Relaxed structures: In0.125Ga0.875As0.1875Sb0.8125/In0.25Al0.1875Ga0.5625Sb on GaSb(001)

Each layer is strained to the substrate's lattice, and an alloy is one quasirandom cell.

Bulk In0.25Al0.1875Ga0.5625Sb, strained in its (001) plane (3 Al, 9 Ga, 4 In and 16 Sb atoms), relaxed in r2SCAN+rVV10:
32
Lattice="8.6394 0 0 0 8.6394 0 0 0 12.6619" pbc="T T T"
Ga 4.33 4.342 0.75
Ga 8.631 4.34 0.755
In 4.337 8.627 0.77
In 8.624 8.626 0.77
Sb 6.494 4.325 2.323
Sb 2.149 4.401 2.265
Sb 6.481 0.009 2.539
Sb 2.16 8.54 2.471
In 2.139 2.213 3.986
Al 6.506 2.224 3.983
Ga 2.135 6.408 3.983
Al 6.497 6.427 3.975
Sb 4.307 6.373 5.482
Sb 4.405 2.265 5.572
Sb 0.006 6.457 5.573
Sb 8.562 2.168 5.662
Ga 4.324 4.345 7.149
In 4.327 8.614 7.142
Ga 8.634 4.336 7.152
Ga 8.635 8.612 7.158
Sb 2.16 4.322 8.669
Sb 6.478 4.34 8.673
Sb 2.08 0 8.787
Sb 6.565 8.62 8.796
Ga 2.142 2.207 10.265
Al 6.49 2.206 10.264
Ga 2.144 6.436 10.26
Ga 6.495 6.433 10.257
Sb 4.308 2.246 11.796
Sb 0.005 2.259 11.817
Sb 4.331 6.402 11.763
Sb 8.628 6.387 11.787

A superlattice of the two layers (5 Al, 5 As, 32 Ga, 11 In and 43 Sb atoms), relaxed in r2SCAN:
96
Lattice="8.6394 0 0 0 8.6394 0 0 0 37.1367" pbc="T T T"
Ga 8.607 4.322 0.743
In 8.612 8.619 0.664
Ga 4.362 4.322 0.843
Ga 4.373 8.634 0.794
Sb 2.121 4.244 2.247
Sb 2.21 0.094 2.285
Sb 6.53 4.35 2.372
Sb 6.459 8.612 2.415
Ga 2.06 2.178 3.874
Ga 6.582 2.172 3.883
In 2.078 6.48 3.892
Ga 6.566 6.47 3.956
As 0.002 2.162 5.309
Sb 4.319 2.173 5.304
As 8.562 6.487 5.405
Sb 4.394 6.478 5.453
Ga 8.624 0.02 6.703
Ga 8.625 4.31 6.7
Ga 4.328 0.057 6.876
Ga 4.328 4.273 6.87
Sb 2.112 0.027 8.303
Sb 6.524 0.04 8.324
Sb 2.126 4.308 8.288
Sb 6.511 4.294 8.308
Ga 2.161 6.479 9.788
Ga 6.48 6.478 9.789
Ga 2.066 2.178 9.858
Ga 6.58 2.177 9.866
As 8.635 2.238 11.235
Sb 4.334 2.149 11.317
Sb 0.002 6.41 11.274
Sb 4.32 6.496 11.351
Ga 8.631 4.203 12.713
In 8.629 0.117 12.784
Ga 4.337 4.297 12.845
Ga 4.341 0.028 12.91
Sb 2.114 4.22 14.265
Sb 6.534 4.282 14.322
Sb 2.205 0.113 14.445
Sb 6.448 0.018 14.504
In 2.055 6.425 15.95
Ga 6.58 6.408 15.899
Ga 2.076 2.235 15.984
Ga 6.555 2.217 15.976
Sb 4.318 2.277 17.433
As 8.63 2.259 17.372
Sb 4.434 6.365 17.425
As 8.513 6.383 17.417
In 8.591 0.005 18.836
Ga 8.594 4.32 18.807
In 4.366 8.632 19.008
Ga 4.36 4.33 19.055
Sb 2.09 4.399 20.395
Sb 6.554 4.297 20.521
Sb 2.111 8.527 20.583
Sb 6.533 0.015 20.719
In 2.103 2.2 22.103
Ga 2.095 6.404 22.113
Al 6.524 6.422 22.13
Al 6.531 2.211 22.171
Sb 4.296 6.367 23.588
Sb 4.381 2.259 23.687
Sb 0.005 6.453 23.74
Sb 8.574 2.158 23.835
Ga 4.316 4.34 25.267
Ga 8.637 4.33 25.304
In 4.319 8.606 25.258
Ga 8.637 8.603 25.309
Sb 2.162 4.32 26.804
Sb 6.471 4.334 26.8
Sb 2.079 8.637 26.917
Sb 6.558 8.618 26.919
Ga 2.135 2.202 28.39
Al 6.494 2.2 28.389
Ga 2.135 6.438 28.382
Ga 6.5 6.432 28.376
Sb 4.305 2.232 29.898
Sb 4.326 6.417 29.854
Sb 8.628 6.379 29.924
Sb 0.005 2.262 29.958
Ga 4.323 4.349 31.46
In 4.329 8.622 31.54
Ga 8.635 4.34 31.577
In 8.628 8.622 31.568
Sb 2.208 4.398 33.036
Sb 6.428 4.334 33.068
Sb 2.174 8.536 33.264
Sb 6.463 8.636 33.308
Al 6.435 2.232 34.706
Al 6.438 6.414 34.741
In 2.216 2.218 34.769
Ga 2.211 6.395 34.766
Sb 0.005 6.347 36.209
Sb 8.533 2.28 36.269
Sb 4.44 2.183 36.44
Sb 4.326 6.449 36.388
